Relaxed structures: P-3m1 MgCl2(0001) on R-3 MgPSe3(0001)

3 cells of MgCl2(0001) on 1 of MgPSe3(0001), with [01-10] along [1-210]; the film is strained by +2.1% and +2.1% in the plane and −1.2% along its normal. The learned potential PET-MAD placed the film on the substrate, for up to three pairs of terminations. DFT then relaxed up to 6 Å on each side of the interface, with the rest of the substrate held and the rest of the film rigid, and the same atoms of each slab alone.

The interface (24 Cl, 18 Mg, 6 P and 18 Se atoms), relaxed in r2SCAN+rVV10:
66
Lattice="6.3918 0 0 -3.1959 5.5354 0 0 0 53.76" pbc="T T F"
Se 4.251 0.018 6.869
Se 1.085 1.837 6.868
Se 4.244 3.675 6.869
P 3.195 1.844 7.471
Mg 6.388 0.001 8.593
Mg -0.004 3.691 8.575
P 3.195 1.847 9.685
Se 2.148 0.017 10.29
Se 5.304 1.856 10.293
Se 2.131 3.669 10.29
Se 1.035 1.837 13.577
Se -2.122 3.72 13.577
Se 1.087 5.513 13.577
P 0 0 14.181
Mg 3.196 1.845 15.264
Mg 0 3.69 15.314
P 0 0 16.396
Se 2.109 0.022 17
Se 5.318 1.815 17
Se 2.161 3.698 17
Se 1.083 1.873 20.272
Se -2.093 3.681 20.272
Se 1.062 5.526 20.272
P 0.017 3.693 20.874
Mg 0.018 0.003 21.972
Mg 3.214 1.848 21.992
P 0.018 3.694 23.094
Se -1.03 1.863 23.694
Se 2.128 3.7 23.692
Se -1.043 5.519 23.694
Cl 4.302 0.005 26.909
Cl 1.106 1.847 26.908
Cl -2.092 3.693 26.907
Mg 2.17 0.003 28.247
Mg -1.025 1.848 28.248
Mg 2.172 3.693 28.247
Cl 0.04 0.003 29.592
Cl 3.237 1.847 29.592
Cl 0.041 3.694 29.589
Cl 2.181 0.004 32.67
Cl -1.015 1.849 32.67
Cl 2.181 3.694 32.67
Mg 0.051 0.004 34.008
Mg 3.246 1.849 34.008
Mg 0.051 3.694 34.008
Cl 4.311 0.003 35.346
Cl 1.115 1.848 35.346
Cl -2.081 3.693 35.346
Cl 2.181 0.004 38.445
Cl -1.015 1.849 38.445
Cl 2.181 3.694 38.445
Mg 0.051 0.004 39.782
Mg 3.246 1.849 39.782
Mg 0.051 3.694 39.782
Cl 4.311 0.003 41.12
Cl 1.115 1.848 41.12
Cl -2.081 3.693 41.12
Cl 2.177 0.002 44.205
Cl -1.019 1.847 44.205
Cl 2.177 3.692 44.205
Mg 0.046 0.002 45.542
Mg 3.241 1.847 45.542
Mg 0.046 3.692 45.542
Cl 4.309 0.003 46.892
Cl 1.113 1.848 46.892
Cl -2.083 3.693 46.892

The strained slab of P-3m1 MgCl2(0001) alone (24 Cl and 12 Mg atoms), relaxed in r2SCAN+rVV10:
36
Lattice="6.3918 0 0 -3.1959 5.5354 0 0 0 33.6" pbc="T T F"
Cl 4.318 0.008 6.79
Cl 1.121 1.853 6.792
Cl -2.076 3.698 6.789
Mg 2.185 0.009 8.136
Mg -1.012 1.857 8.136
Mg 2.186 3.701 8.139
Cl 0.057 0.007 9.472
Cl 3.252 1.853 9.474
Cl 0.056 3.699 9.475
Cl 2.189 0.005 12.59
Cl -1.007 1.85 12.59
Cl 2.189 3.695 12.59
Mg 0.059 0.005 13.928
Mg 3.255 1.85 13.928
Mg 0.059 3.695 13.928
Cl 4.319 0.004 15.266
Cl 1.124 1.85 15.266
Cl -2.072 3.695 15.266
Cl 2.189 0.005 18.364
Cl -1.007 1.85 18.364
Cl 2.189 3.695 18.364
Mg 0.059 0.005 19.702
Mg 3.255 1.85 19.702
Mg 0.059 3.695 19.702
Cl 4.319 0.004 21.04
Cl 1.124 1.85 21.04
Cl -2.072 3.695 21.04
Cl 2.186 0.003 24.125
Cl -1.01 1.848 24.125
Cl 2.186 3.693 24.125
Mg 0.054 0.003 25.461
Mg 3.25 1.848 25.461
Mg 0.054 3.694 25.461
Cl 4.318 0.004 26.811
Cl 1.122 1.849 26.811
Cl -2.074 3.694 26.811
